Relaxed structures: amorphous Ta67Hf33 oxide

A learned potential made each cell by melting and quenching, and DFT then relaxed it at 0 K.

A cell of the glass, with its volume free (Hf10O70Ta20), relaxed in r2SCAN+rVV10:
100
Lattice="10.9625 0 0 0 10.9625 0 0 0 10.9625" pbc="T T T"
O 8.288 6.236 0.059
O 7.217 9.787 0.127
Hf 5.265 0.007 0.22
Ta 10.158 6 0.221
O 2.3 6.19 0.231
Ta 3.377 7.952 0.179
Ta 6.566 5.389 0.398
O 9.841 10.242 0.701
O 4.147 1.592 0.8
O 10.557 7.7 0.831
O 4.354 9.337 0.939
Hf 10.889 0.972 1.213
O 5.215 4.373 1.468
Ta 3.291 4.995 1.604
Ta 8.091 10.468 1.712
O 10.689 5.149 1.807
O 4.069 6.844 1.797
O 8.95 1.299 1.885
O 1.271 10.54 1.929
O 6.242 0.173 2.095
O 7.058 5.806 2.298
O 2.504 3.415 2.393
O 8.092 8.767 2.506
O 1.948 6.033 2.964
O 0.11 1.535 3.173
O 7.44 2.759 3.407
Hf 6.191 4.311 3.597
O 9.742 6.746 3.598
Ta 7.934 7.217 3.637
Ta 1.891 10.527 3.647
O 4.169 4.912 3.69
Ta 0.215 5.423 3.691
O 2.978 9.033 3.693
O 8.082 0.223 3.842
Ta 9.335 2.17 3.757
O 4.994 2.448 3.78
Hf 3.785 7.195 3.808
O 9.975 3.956 3.914
Ta 6.283 0.889 3.971
O 5.735 7.609 4.033
Ta 3.126 3.016 4.146
O 2.758 1.152 4.204
O 5.442 10.315 4.598
O 1.566 4.098 4.712
O 7.498 5.534 4.708
O 0.689 10.135 5.002
O 8.011 8.156 5.235
O 9.242 1.941 5.553
O 0.381 6.186 5.599
O 3.193 6.683 5.61
Hf 6.184 8.841 5.738
O 6.531 1.388 5.834
O 6.11 3.898 5.771
O 3.559 3.438 6.087
Hf 2.348 5.134 6.352
O 5.997 6.793 6.503
Ta 7.087 5.281 6.656
O 9.569 10.529 6.726
Ta 0.413 10.32 6.913
Hf 8.194 0.963 6.984
O 4.306 0.649 7.056
Hf 5.183 2.486 7.117
O 4.681 8.614 7.124
O 0.831 1.207 7.183
O 10.949 8.367 7.241
O 7.116 9.985 7.153
O 8.848 5.832 7.28
Ta 10.583 6.584 7.388
O 2.198 9.723 7.548
O 0.842 5.117 7.715
O 7.036 2.478 8.079
Ta 3.904 10.157 8.121
O 9.538 2.344 8.182
O 6.011 5.079 8.206
O 3.319 5.693 8.211
Ta 5.013 6.859 8.319
O 1.763 2.989 8.87
O 6.59 7.786 8.851
O 8.201 0.356 9.007
Ta 0.22 1.751 8.955
O 4.428 2.594 8.957
Ta 7.453 9.499 9.072
O 0.146 10.737 9.104
O 3.857 8.16 9.318
O 9.105 8.662 9.282
O 5.579 10.26 9.283
O 0.087 6.864 9.395
Hf 1.765 4.974 9.568
O 3.363 0.187 9.728
Ta 8.02 2.225 9.799
Ta 3.165 2.071 10.257
O 10.926 4.49 10.253
Hf 10.827 8.97 10.264
O 5.218 6.309 10.403
O 7.356 3.919 10.531
O 9.816 1.921 10.555
O 1.29 1.57 10.798
O 1.821 8.847 10.826
O 6.814 1.385 10.868
O 3.028 3.958 10.907

A cell of the glass, with its volume free (Hf10O70Ta20), relaxed in r2SCAN+rVV10:
100
Lattice="11.1566 0 0 0 11.1566 0 0 0 11.1566" pbc="T T T"
O 4.918 0.616 0.102
O 11.148 1.33 0.209
O 7.508 7.974 0.247
O 9.808 6.081 0.283
Hf 6.143 2.428 0.539
Hf 7.839 5.924 0.612
O 1.405 7.371 0.649
O 3.883 9.469 0.631
O 8.906 0.037 1.023
O 3.823 6.763 1.128
Ta 8.432 9.425 1.284
Hf 1.555 0.504 1.4
O 7.955 2.408 1.351
O 10.463 3.563 1.512
O 4.75 3.779 1.511
Ta 9.709 1.748 1.615
O 2.097 2.476 1.691
O 1.554 9.699 1.738
Ta 2.659 8.238 1.917
Hf 4.964 10.801 1.924
O 6.737 9.884 2.038
O 6.389 6.271 2.107
Ta 4.575 5.593 2.347
O 5.471 1.605 2.358
O 8.593 5.278 2.448
O 11.039 0.49 2.538
O 9.374 8.512 2.572
O 3.241 0.577 2.655
Ta 3.662 2.545 2.694
O 2.953 4.572 2.951
O 11.079 5.927 3.13
O 4.005 9.319 3.09
Ta 10.122 4.273 3.226
O 1.563 7.664 3.384
O 9.696 2.291 3.51
O 3.878 6.932 3.673
Hf 7.379 5.963 3.996
Hf 10.678 7.888 4.062
O 5.537 4.97 4.151
Hf 1.829 5.727 4.188
O 8.337 0.164 4.266
Hf 10.424 0.378 4.509
O 6.43 7.739 4.467
O 11.064 9.704 4.53
O 3.926 2.734 4.577
Ta 4.79 8.49 4.634
O 0.481 4.079 4.68
O 8.705 4.404 4.673
O 8.936 7.164 4.835
O 0.757 1.528 5.124
O 5.552 10.292 5.051
O 3.137 5.243 5.606
O 0.637 6.768 5.581
Ta 7.227 10.936 5.659
Ta 4.605 4.084 5.769
O 6.455 3.446 6.069
O 7.187 5.83 6.18
O 3.952 8.059 6.245
Ta 0.362 2.882 6.354
O 8.035 9.475 6.422
Ta 8.159 4.198 6.533
O 9.954 0.052 6.552
O 9.656 2.838 6.604
Hf 8.281 7.437 6.778
O 7.231 1.092 7.004
O 10.329 8.223 6.992
O 3.649 3.003 7.136
O 9.488 5.709 7.232
O 0.72 4.528 7.356
Ta 0.292 6.36 7.398
O 4.883 5.313 7.553
O 6.254 7.802 7.628
O 1.116 1.767 7.733
O 2.261 6.626 7.897
Ta 4.03 7.15 7.949
Ta 9.831 9.912 7.865
O 7.648 3.656 8.363
O 4.015 0.547 8.658
Ta 8.223 1.587 8.656
O 8.519 8.39 8.701
Ta 3.545 2.332 8.837
O 3.585 8.818 8.932
O 0.132 10.531 8.893
O 8.531 10.891 8.887
O 10.019 1.945 9.195
Hf 6.108 4.859 9.219
O 0.068 7.111 9.154
Ta 0.622 1.154 9.536
Ta 6.784 8.056 9.462
O 7.582 6.16 9.64
O 5.134 6.735 9.627
O 4.9 3.227 9.78
O 2.019 2.559 9.88
O 5.878 9.665 9.852
O 7.116 1.665 10.063
Ta 4.009 10.299 10.05
O 2.137 0.028 10.549
Ta 10.926 7.438 10.94
O 6.725 4.375 11.142
O 9.969 9 11.124
